Relaxed structures from a DFT study of the ligand transfer F* + SiBr4 → Br* + SiFBr3, which hands Br to the added Al atom (originally bonded to 5 F) on α-AlF3(01-12) with one added AlF3 unit

They can include metastable forms and reference structures, such as a clean host or a free molecule. Learned potentials proposed many of the starting structures, and made any amorphous part.

A slab (Al49Br4F147Si), relaxed in r2SCAN+rVV10 with the first 56 atoms held:
201
Lattice="13.872 0 0 0.5614 13.8607 0 0 0 30" pbc="T T F"
F 6.68 0.451 6
F 13.616 0.451 6.001
F 3.353 3.916 6
F 10.285 3.914 6.001
F 6.958 7.379 6.001
F 13.898 7.383 6
F 3.633 10.847 6
F 10.57 10.849 6
F 1.965 0.369 7.363
F 8.901 0.369 7.363
F 3.991 1.794 7.396
F 10.927 1.794 7.397
F 5.574 3.834 7.363
F 12.509 3.834 7.362
F 0.663 5.26 7.395
F 7.6 5.259 7.396
F 2.246 7.3 7.363
F 9.181 7.299 7.362
F 4.272 8.725 7.396
F 11.207 8.725 7.395
F 5.854 10.765 7.363
F 12.791 10.765 7.363
F 0.944 12.19 7.396
F 7.88 12.19 7.396
Al 0.153 0.141 7.579
Al 7.089 0.141 7.579
Al 3.762 3.606 7.579
Al 10.697 3.606 7.58
Al 0.434 7.072 7.579
Al 7.37 7.071 7.579
Al 4.042 10.536 7.579
Al 10.978 10.537 7.579
Al 3.605 0.18 7.966
Al 10.541 0.18 7.967
Al 0.277 3.646 7.966
Al 7.214 3.645 7.967
Al 3.886 7.111 7.966
Al 10.822 7.111 7.965
Al 0.559 10.576 7.966
Al 7.494 10.576 7.966
F 6.93 1.913 8.076
F 13.866 1.913 8.076
F 2.002 3.298 8.083
F 8.938 3.297 8.086
F 3.603 5.378 8.076
F 10.539 5.378 8.075
F 5.611 6.763 8.085
F 12.546 6.763 8.082
F 7.211 8.843 8.075
F 14.147 8.843 8.077
F 2.283 10.227 8.084
F 9.219 10.228 8.083
F 3.883 12.308 8.076
F 10.819 12.308 8.077
F 5.891 13.693 8.084
F 12.827 13.693 8.084
F 11.034 3.35 9.42
F 7.745 6.804 9.424
F 0.799 6.853 9.436
F 4.42 10.252 9.417
F 11.349 10.275 9.431
F 8.042 13.735 9.424
F 4.097 3.345 9.456
F 1.081 13.773 9.453
F 3.294 0.622 9.603
F 10.249 0.602 9.624
F 13.878 4.04 9.603
F 6.949 4.062 9.625
F 3.561 7.527 9.613
F 10.514 7.542 9.614
F 14.116 10.942 9.626
F 7.181 10.995 9.618
F 5.477 0.592 10.849
F 4.566 12.387 10.831
F 12.406 0.614 10.941
F 7.651 2.009 10.912
F 4.271 5.463 10.882
F 11.201 5.492 10.891
F 5.723 7.515 10.865
F 12.664 7.585 10.929
F 7.87 8.943 10.895
F 2.405 10.969 10.88
F 9.337 10.999 10.891
F 11.499 12.415 10.892
F 0.688 2.012 11.038
F 9.073 4.089 10.976
F 0.946 8.931 11.009
Al 7.224 0.273 11.144
Al 10.812 3.741 11.148
F 2.128 4.048 11.056
Al 7.471 7.199 11.139
Al 4.155 10.656 11.131
Al 11.093 10.679 11.149
Al 0.285 0.254 11.214
Al 3.906 3.723 11.211
Al 0.537 7.204 11.19
Al 3.761 0.256 11.303
Al 0.374 3.762 11.326
Al 4.008 7.188 11.342
Al 10.947 7.226 11.349
Al 10.69 0.285 11.368
Al 7.358 3.736 11.384
Al 0.689 10.667 11.377
Al 7.625 10.673 11.357
F 12.506 3.364 11.489
F 13.951 5.523 11.476
F 3.515 2.004 11.644
F 10.4 2.045 11.629
F 5.635 3.353 11.564
F 7.084 5.5 11.625
F 2.26 6.852 11.608
F 9.191 6.888 11.604
F 3.771 8.958 11.611
F 10.677 8.987 11.62
F 5.871 10.348 11.618
F 12.801 10.344 11.637
F 7.38 12.437 11.621
F 14.301 12.407 11.57
F 2.587 13.766 11.585
F 9.495 13.8 11.622
F 6.896 0.731 12.892
F 3.836 4.188 12.946
F 10.685 4.203 12.927
F 7.135 7.654 12.873
F 3.847 11.135 12.874
F 10.78 11.157 12.889
F 0.028 0.508 12.97
F 14.14 7.455 13.002
F 4.791 13.749 12.991
F 11.069 0.004 13.09
F 7.691 3.488 13.13
F 0.407 3.798 13.073
F 4.386 6.924 13.06
F 11.336 6.965 13.066
F 7.998 10.4 13.087
F 1.085 10.473 13.105
F 2.202 0.646 14.242
F 4.345 2.044 14.308
F 9.285 7.607 14.301
F 9.061 0.629 14.419
F 11.238 2.162 14.384
F 2.356 7.521 14.45
F 4.515 9.045 14.374
F 11.468 9.106 14.427
F 8.135 12.53 14.439
Al 7.323 0.407 14.537
F 2.233 3.377 14.49
F 7.873 5.602 14.499
Al 7.558 7.335 14.518
Al 4.24 10.777 14.519
Al 11.189 10.845 14.539
F 5.982 11.007 14.454
F 12.93 11.09 14.46
Al 10.921 3.881 14.612
F 1.298 12.517 14.6
Al 3.919 0.343 14.724
Al 0.444 0.395 14.732
F 13.896 2.113 14.713
Al 3.98 3.786 14.703
F 5.732 4.066 14.663
Al 0.62 7.317 14.736
Al 10.849 0.414 14.916
Al 0.532 3.779 14.866
F 0.861 5.534 14.858
Al 4.13 7.282 14.878
Al 11.014 7.363 14.869
Al 7.758 10.773 14.929
Al 7.495 3.845 15.006
Al 0.822 10.801 14.96
F 5.671 0.07 15.127
F 9.3 3.508 15.11
F 12.623 4.129 15.087
F 3.745 5.509 15.108
F 10.679 5.567 15.072
F 5.93 6.986 15.071
F 0.451 9.028 15.055
F 2.64 10.455 15.146
F 9.558 10.494 15.109
F 4.128 12.462 15.114
F 12.612 0.059 15.154
F 7.192 2.027 15.192
F 12.791 7.043 15.153
F 7.438 8.971 15.152
F 11.039 12.479 15.169
F 1.08 0.822 16.41
F 3.505 0.85 16.382
F 3.599 3.272 16.418
F 10.61 7.76 16.438
F 10.527 0.896 16.48
F 3.92 7.746 16.47
F 7.468 11.19 16.514
F 1.04 3.388 16.561
F 7.371 4.23 16.619
F 0.523 11.084 16.575
Al 2.296 2.089 16.973
Br 1.31 7.171 17.452
Br 12.099 5.453 18.307
F 2.328 2.058 18.601
Br 12.42 9.063 18.732
Si 13.401 7.131 18.834
Br 0.386 6.793 20.811

A slab (Al49Br4F147Si), relaxed in r2SCAN+rVV10 with the first 56 atoms held:
201
Lattice="13.872 0 0 0.5614 13.8607 0 0 0 30" pbc="T T F"
F 6.68 0.451 6
F 13.616 0.451 6.001
F 3.353 3.916 6
F 10.285 3.914 6.001
F 6.958 7.379 6.001
F 13.898 7.383 6
F 3.633 10.847 6
F 10.57 10.849 6
F 1.965 0.369 7.363
F 8.901 0.369 7.363
F 3.991 1.794 7.396
F 10.927 1.794 7.397
F 5.574 3.834 7.363
F 12.509 3.834 7.362
F 0.663 5.26 7.395
F 7.6 5.259 7.396
F 2.246 7.3 7.363
F 9.181 7.299 7.362
F 4.272 8.725 7.396
F 11.207 8.725 7.395
F 5.854 10.765 7.363
F 12.791 10.765 7.363
F 0.944 12.19 7.396
F 7.88 12.19 7.396
Al 0.153 0.141 7.579
Al 7.089 0.141 7.579
Al 3.762 3.606 7.579
Al 10.697 3.606 7.58
Al 0.434 7.072 7.579
Al 7.37 7.071 7.579
Al 4.042 10.536 7.579
Al 10.978 10.537 7.579
Al 3.605 0.18 7.966
Al 10.541 0.18 7.967
Al 0.277 3.646 7.966
Al 7.214 3.645 7.967
Al 3.886 7.111 7.966
Al 10.822 7.111 7.965
Al 0.559 10.576 7.966
Al 7.494 10.576 7.966
F 6.93 1.913 8.076
F 13.866 1.913 8.076
F 2.002 3.298 8.083
F 8.938 3.297 8.086
F 3.603 5.378 8.076
F 10.539 5.378 8.075
F 5.611 6.763 8.085
F 12.546 6.763 8.082
F 7.211 8.843 8.075
F 14.147 8.843 8.077
F 2.283 10.227 8.084
F 9.219 10.228 8.083
F 3.883 12.308 8.076
F 10.819 12.308 8.077
F 5.891 13.693 8.084
F 12.827 13.693 8.084
F 4.099 3.345 9.448
F 0.812 6.842 9.405
F 7.741 6.807 9.426
F 4.416 10.251 9.419
F 11.352 10.273 9.426
F 8.043 13.735 9.424
F 11.024 3.365 9.456
F 1.082 13.775 9.458
F 3.291 0.619 9.603
F 10.252 0.604 9.625
F 13.869 4.025 9.604
F 6.969 4.067 9.626
F 3.561 7.531 9.612
F 10.498 7.526 9.614
F 7.178 10.994 9.617
F 14.12 10.955 9.625
F 5.476 0.59 10.847
F 4.564 12.386 10.832
F 12.409 0.611 10.938
F 7.651 2.009 10.911
F 4.267 5.466 10.88
F 11.197 5.484 10.93
F 5.72 7.523 10.865
F 12.65 7.583 10.887
F 7.866 8.944 10.898
F 2.405 10.969 10.894
F 9.338 10.997 10.886
F 11.503 12.414 10.889
F 2.131 4.057 11.026
F 9.079 4.089 11.045
F 0.947 8.936 10.957
Al 7.225 0.275 11.143
F 0.694 2.016 11.062
Al 0.531 7.212 11.126
Al 7.465 7.2 11.143
Al 4.156 10.655 11.134
Al 11.093 10.677 11.142
Al 0.286 0.253 11.219
Al 3.902 3.723 11.202
Al 10.821 3.739 11.217
Al 3.76 0.256 11.302
Al 0.383 3.772 11.327
Al 4.006 7.189 11.341
Al 10.937 7.221 11.348
Al 10.692 0.284 11.369
Al 7.353 3.737 11.386
F 13.947 5.54 11.44
Al 0.689 10.663 11.38
Al 7.625 10.673 11.356
F 5.627 3.351 11.54
F 12.527 3.366 11.529
F 3.508 2.004 11.638
F 7.071 5.505 11.623
F 2.249 6.86 11.592
F 9.18 6.893 11.612
F 3.767 8.958 11.615
F 10.676 8.983 11.61
F 5.871 10.348 11.619
F 12.803 10.336 11.631
F 7.381 12.437 11.619
F 14.306 12.4 11.586
F 2.586 13.764 11.588
F 9.497 13.798 11.621
F 10.411 2.037 11.653
F 6.89 0.728 12.89
F 3.829 4.178 12.94
F 14.099 7.509 12.914
F 7.133 7.659 12.883
F 3.851 11.131 12.879
F 10.788 11.156 12.876
F 13.888 0.501 12.973
F 10.737 4.165 13.019
F 4.787 13.749 12.991
F 11.08 0.015 13.093
F 7.626 3.48 13.129
F 0.489 3.892 13.071
F 4.402 6.924 13.055
F 11.305 6.944 13.064
F 1.067 10.42 13.118
F 7.998 10.4 13.086
F 2.195 0.635 14.242
F 4.342 2.04 14.308
F 2.346 7.515 14.325
F 11.463 9.083 14.326
F 9.056 0.634 14.397
F 9.272 7.59 14.387
F 4.514 9.044 14.393
F 8.143 12.529 14.432
Al 7.32 0.406 14.535
F 11.234 2.147 14.518
F 2.239 3.371 14.505
F 7.822 5.609 14.493
Al 7.53 7.339 14.534
Al 4.247 10.777 14.523
Al 11.191 10.809 14.521
F 5.986 11.01 14.461
F 12.941 11.018 14.499
Al 0.622 7.32 14.587
F 1.27 12.51 14.598
Al 3.914 0.34 14.724
Al 0.433 0.402 14.731
F 13.908 2.139 14.678
Al 3.975 3.782 14.703
F 5.713 4.071 14.68
Al 10.929 3.881 14.764
Al 10.833 0.382 14.918
Al 0.551 3.811 14.866
Al 4.097 7.279 14.875
Al 11.032 7.368 14.867
Al 7.766 10.777 14.929
F 9.242 3.519 15.025
Al 7.471 3.844 14.999
F 12.681 4.218 14.971
F 0.921 5.596 14.981
Al 0.835 10.781 14.986
F 5.666 0.059 15.121
F 3.729 5.505 15.085
F 5.898 7.01 15.113
F 12.827 7.039 15.066
F 2.645 10.458 15.144
F 9.563 10.464 15.097
F 11.047 12.445 15.12
F 4.126 12.46 15.117
F 12.606 0.072 15.176
F 7.174 2.019 15.2
F 10.678 5.596 15.156
F 0.53 8.96 15.163
F 7.42 8.981 15.158
F 1.065 0.838 16.403
F 3.494 0.85 16.38
F 3.6 3.273 16.424
F 3.748 7.721 16.444
F 10.778 7.878 16.435
F 10.438 0.713 16.508
F 7.495 11.208 16.513
F 1.034 3.395 16.562
F 7.366 4.228 16.618
F 0.546 11.081 16.596
Al 2.291 2.095 16.971
Br 11.111 3.258 17.516
Br 13.024 6.229 18.31
F 2.317 2.051 18.599
Br 9.406 6.162 18.76
Si 11.265 5.049 18.868
Br 11.558 4.219 20.864

A slab (Al49Br4F147Si), relaxed in r2SCAN+rVV10 with the first 56 atoms held:
201
Lattice="13.872 0 0 0.5614 13.8607 0 0 0 30" pbc="T T F"
F 6.68 0.451 6
F 13.616 0.451 6.001
F 3.353 3.916 6
F 10.285 3.914 6.001
F 6.958 7.379 6.001
F 13.898 7.383 6
F 3.633 10.847 6
F 10.57 10.849 6
F 1.965 0.369 7.363
F 8.901 0.369 7.363
F 3.991 1.794 7.396
F 10.927 1.794 7.397
F 5.574 3.834 7.363
F 12.509 3.834 7.362
F 0.663 5.26 7.395
F 7.6 5.259 7.396
F 2.246 7.3 7.363
F 9.181 7.299 7.362
F 4.272 8.725 7.396
F 11.207 8.725 7.395
F 5.854 10.765 7.363
F 12.791 10.765 7.363
F 0.944 12.19 7.396
F 7.88 12.19 7.396
Al 0.153 0.141 7.579
Al 7.089 0.141 7.579
Al 3.762 3.606 7.579
Al 10.697 3.606 7.58
Al 0.434 7.072 7.579
Al 7.37 7.071 7.579
Al 4.042 10.536 7.579
Al 10.978 10.537 7.579
Al 3.605 0.18 7.966
Al 10.541 0.18 7.967
Al 0.277 3.646 7.966
Al 7.214 3.645 7.967
Al 3.886 7.111 7.966
Al 10.822 7.111 7.965
Al 0.559 10.576 7.966
Al 7.494 10.576 7.966
F 6.93 1.913 8.076
F 13.866 1.913 8.076
F 2.002 3.298 8.083
F 8.938 3.297 8.086
F 3.603 5.378 8.076
F 10.539 5.378 8.075
F 5.611 6.763 8.085
F 12.546 6.763 8.082
F 7.211 8.843 8.075
F 14.147 8.843 8.077
F 2.283 10.227 8.084
F 9.219 10.228 8.083
F 3.883 12.308 8.076
F 10.819 12.308 8.077
F 5.891 13.693 8.084
F 12.827 13.693 8.084
F 11.03 3.35 9.42
F 0.796 6.847 9.438
F 7.744 6.804 9.425
F 4.42 10.251 9.417
F 11.35 10.274 9.429
F 8.043 13.734 9.424
F 4.099 3.346 9.455
F 1.082 13.765 9.451
F 3.295 0.623 9.603
F 10.249 0.602 9.624
F 6.952 4.062 9.626
F 13.879 4.058 9.599
F 3.566 7.525 9.615
F 10.516 7.539 9.615
F 7.18 10.995 9.618
F 14.116 10.951 9.624
F 5.479 0.592 10.848
F 4.567 12.387 10.829
F 12.407 0.607 10.936
F 7.652 2.008 10.91
F 4.274 5.464 10.884
F 11.201 5.49 10.894
F 5.725 7.517 10.874
F 12.665 7.577 10.937
F 7.87 8.943 10.894
F 2.406 10.969 10.88
F 9.337 10.998 10.888
F 11.499 12.413 10.892
F 0.689 2.011 11.008
F 9.074 4.089 10.983
F 0.946 8.931 10.984
Al 7.226 0.273 11.143
F 2.13 4.048 11.051
Al 7.472 7.198 11.141
Al 4.156 10.655 11.13
Al 11.093 10.678 11.147
Al 0.288 0.253 11.208
Al 3.907 3.724 11.209
Al 10.813 3.74 11.151
Al 0.54 7.205 11.191
Al 3.763 0.257 11.301
Al 0.377 3.759 11.315
Al 4.011 7.188 11.349
Al 10.691 0.283 11.367
Al 7.358 3.735 11.383
Al 10.946 7.224 11.353
Al 0.69 10.663 11.371
Al 7.626 10.672 11.356
F 12.508 3.362 11.476
F 13.962 5.523 11.502
F 3.516 2.004 11.643
F 10.403 2.043 11.631
F 5.636 3.353 11.562
F 7.083 5.5 11.626
F 2.263 6.854 11.609
F 9.19 6.887 11.606
F 3.771 8.959 11.612
F 10.678 8.986 11.618
F 5.872 10.349 11.618
F 12.802 10.343 11.632
F 7.382 12.437 11.621
F 14.309 12.404 11.584
F 2.589 13.767 11.584
F 9.496 13.799 11.622
F 6.901 0.731 12.892
F 3.834 4.19 12.944
F 10.698 4.198 12.933
F 7.149 7.654 12.878
F 3.847 11.135 12.873
F 10.777 11.153 12.886
F 0.032 0.533 12.958
F 14.155 7.497 12.999
F 4.796 13.746 12.989
F 11.071 0.002 13.089
F 7.692 3.483 13.128
F 0.405 3.751 13.06
F 4.388 6.928 13.068
F 11.315 6.962 13.072
F 1.086 10.433 13.099
F 8 10.398 13.085
F 2.209 0.648 14.237
F 4.352 2.042 14.304
F 9.067 0.624 14.426
F 11.242 2.159 14.394
F 9.287 7.603 14.36
F 4.521 9.046 14.384
F 11.465 9.1 14.43
F 5.985 11.012 14.449
F 12.934 11.069 14.435
F 8.141 12.528 14.433
Al 7.329 0.406 14.536
F 2.236 3.362 14.481
F 7.872 5.599 14.49
Al 7.555 7.332 14.527
F 2.363 7.529 14.454
Al 4.244 10.776 14.516
Al 11.191 10.837 14.534
F 1.308 12.514 14.532
Al 10.924 3.878 14.621
Al 3.926 0.342 14.72
Al 0.451 0.387 14.719
F 13.89 2.102 14.728
Al 3.982 3.785 14.698
F 5.732 4.066 14.65
Al 0.631 7.32 14.732
Al 0.535 3.767 14.848
F 0.874 5.523 14.79
Al 10.858 0.405 14.916
Al 4.128 7.282 14.897
Al 11.027 7.357 14.889
Al 0.827 10.805 14.934
Al 7.759 10.774 14.925
Al 7.493 3.845 15.001
F 12.622 0.041 15.141
F 5.676 0.065 15.124
F 9.298 3.508 15.108
F 12.632 4.13 15.092
F 3.741 5.505 15.111
F 10.686 5.56 15.095
F 5.93 6.979 15.078
F 12.801 7.028 15.107
F 0.476 9.025 15.124
F 2.642 10.46 15.142
F 9.559 10.491 15.107
F 4.131 12.461 15.114
F 7.194 2.025 15.191
F 7.428 8.975 15.15
F 11.052 12.469 15.166
F 1.089 0.809 16.402
F 3.513 0.847 16.379
F 3.6 3.269 16.412
F 10.543 0.88 16.483
F 1.047 3.39 16.549
F 3.93 7.75 16.486
F 10.689 7.755 16.474
F 0.524 11.171 16.533
F 7.471 11.195 16.51
F 7.354 4.233 16.611
Al 2.299 2.083 16.963
Br 1.075 6.762 17.415
F 2.325 2.05 18.592
Br 12.673 9.289 18.573
Br 2.404 9.815 18.806
Si 0.754 8.416 18.937
Br 0.787 7.364 20.85

A slab (Al49BrF146), relaxed in r2SCAN+rVV10 with the first 56 atoms held:
196
Lattice="13.872 0 0 0.5614 13.8607 0 0 0 30" pbc="T T F"
F 6.68 0.451 6
F 13.616 0.451 6.001
F 3.353 3.916 6
F 10.285 3.914 6.001
F 6.958 7.379 6.001
F 13.898 7.383 6
F 3.633 10.847 6
F 10.57 10.849 6
F 1.965 0.369 7.363
F 8.901 0.369 7.363
F 3.991 1.794 7.396
F 10.927 1.794 7.397
F 5.574 3.834 7.363
F 12.509 3.834 7.362
F 0.663 5.26 7.395
F 7.6 5.259 7.396
F 2.246 7.3 7.363
F 9.181 7.299 7.362
F 4.272 8.725 7.396
F 11.207 8.725 7.395
F 5.854 10.765 7.363
F 12.791 10.765 7.363
F 0.944 12.19 7.396
F 7.88 12.19 7.396
Al 0.153 0.141 7.579
Al 7.089 0.141 7.579
Al 3.762 3.606 7.579
Al 10.697 3.606 7.58
Al 0.434 7.072 7.579
Al 7.37 7.071 7.579
Al 4.042 10.536 7.579
Al 10.978 10.537 7.579
Al 3.605 0.18 7.966
Al 10.541 0.18 7.967
Al 0.277 3.646 7.966
Al 7.214 3.645 7.967
Al 3.886 7.111 7.966
Al 10.822 7.111 7.965
Al 0.559 10.576 7.966
Al 7.494 10.576 7.966
F 6.93 1.913 8.076
F 13.866 1.913 8.076
F 2.002 3.298 8.083
F 8.938 3.297 8.086
F 3.603 5.378 8.076
F 10.539 5.378 8.075
F 5.611 6.763 8.085
F 12.546 6.763 8.082
F 7.211 8.843 8.075
F 14.147 8.843 8.077
F 2.283 10.227 8.084
F 9.219 10.228 8.083
F 3.883 12.308 8.076
F 10.819 12.308 8.077
F 5.891 13.693 8.084
F 12.827 13.693 8.084
F 4.142 3.338 9.423
F 11.074 3.343 9.425
F 0.811 6.801 9.419
F 7.746 6.806 9.426
F 4.424 10.265 9.419
F 11.351 10.271 9.424
F 8.037 13.734 9.419
F 1.079 13.755 9.459
F 3.283 0.619 9.603
F 10.246 0.604 9.62
F 6.898 4.069 9.615
F 13.84 4.053 9.618
F 3.574 7.529 9.617
F 10.506 7.533 9.614
F 7.183 10.999 9.616
F 14.118 10.997 9.614
F 5.465 0.605 10.84
F 12.402 0.601 10.942
F 0.672 2.01 10.937
F 7.604 2.018 10.887
F 2.132 4.06 10.877
F 9.062 4.067 10.875
F 4.274 5.476 10.893
F 11.207 5.483 10.885
F 5.735 7.525 10.882
F 12.669 7.53 10.876
F 0.948 8.94 10.867
F 7.882 8.948 10.888
F 2.415 10.987 10.871
F 9.342 10.995 10.884
F 4.57 12.41 10.865
F 11.491 12.412 10.886
Al 7.212 0.278 11.134
Al 3.879 3.739 11.138
Al 10.815 3.743 11.144
Al 0.549 7.206 11.136
Al 7.488 7.209 11.143
Al 4.162 10.668 11.134
Al 11.098 10.674 11.142
Al 0.282 0.27 11.218
Al 3.752 0.281 11.308
Al 7.352 3.748 11.35
Al 0.698 10.666 11.348
Al 10.683 0.282 11.362
Al 0.414 3.744 11.357
Al 4.02 7.208 11.353
Al 10.958 7.212 11.352
Al 7.631 10.678 11.354
F 3.504 2.037 11.612
F 10.421 2.047 11.615
F 5.598 3.42 11.612
F 12.529 3.427 11.617
F 7.099 5.509 11.617
F 14.033 5.511 11.601
F 2.268 6.884 11.61
F 9.203 6.887 11.613
F 3.776 8.97 11.613
F 10.704 8.974 11.613
F 12.813 10.343 11.606
F 5.878 10.35 11.609
F 7.376 12.444 11.611
F 14.325 12.418 11.623
F 2.585 13.796 11.614
F 9.482 13.819 11.609
F 6.884 0.739 12.879
F 3.572 4.173 12.888
F 10.493 4.209 12.878
F 7.179 7.673 12.881
F 14.114 7.669 12.873
F 3.867 11.137 12.868
F 10.785 11.134 12.877
F 4.226 0.041 13.019
F 0.035 0.68 12.967
F 11.038 0.005 13.079
F 0.819 3.519 13.069
F 7.738 3.476 13.071
F 4.408 6.922 13.071
F 11.344 6.943 13.072
F 1.094 10.354 13.054
F 8 10.413 13.08
F 2.196 0.687 14.32
F 1.25 12.492 14.325
F 9.043 0.628 14.425
F 11.187 2.153 14.421
F 5.715 4.101 14.394
F 12.647 4.127 14.402
F 0.937 5.622 14.423
F 7.863 5.612 14.422
F 2.396 7.569 14.413
F 9.328 7.566 14.417
F 4.549 9.066 14.37
F 11.476 9.076 14.421
F 12.942 11.028 14.391
F 8.114 12.546 14.419
Al 7.31 0.42 14.526
Al 3.975 3.911 14.544
Al 10.91 3.886 14.527
Al 0.65 7.356 14.526
Al 7.587 7.351 14.531
Al 4.253 10.793 14.523
Al 11.203 10.815 14.526
F 5.993 11.024 14.469
F 4.274 2.15 14.58
Al 0.43 0.368 14.706
Al 3.896 0.383 14.779
Al 10.827 0.395 14.92
Al 0.534 3.872 14.902
Al 7.484 3.869 14.907
Al 4.158 7.344 14.91
Al 11.094 7.33 14.917
Al 0.839 10.802 14.887
Al 7.771 10.791 14.931
F 4.125 12.49 15.021
F 5.657 0.118 15.133
F 12.592 0.074 15.076
F 0.238 2.105 15.065
F 7.168 2.064 15.123
F 2.356 3.574 15.116
F 9.276 3.566 15.103
F 10.777 5.532 15.133
F 5.958 7.029 15.099
F 12.893 7.028 15.098
F 0.526 8.998 15.128
F 7.462 8.994 15.144
F 2.642 10.477 15.097
F 9.566 10.491 15.087
F 11.063 12.45 15.141
F 3.859 5.544 15.153
F 0.948 0.072 16.424
F 3.489 0.636 16.509
F 10.502 0.818 16.495
F 0.254 4.288 16.488
F 7.155 4.265 16.487
F 10.794 7.746 16.497
F 3.872 7.79 16.483
F 0.532 11.223 16.466
F 7.501 11.226 16.511
F 3.292 12.154 17.574
Al 2.819 13.725 17.57
Br 1.956 1.093 19.384
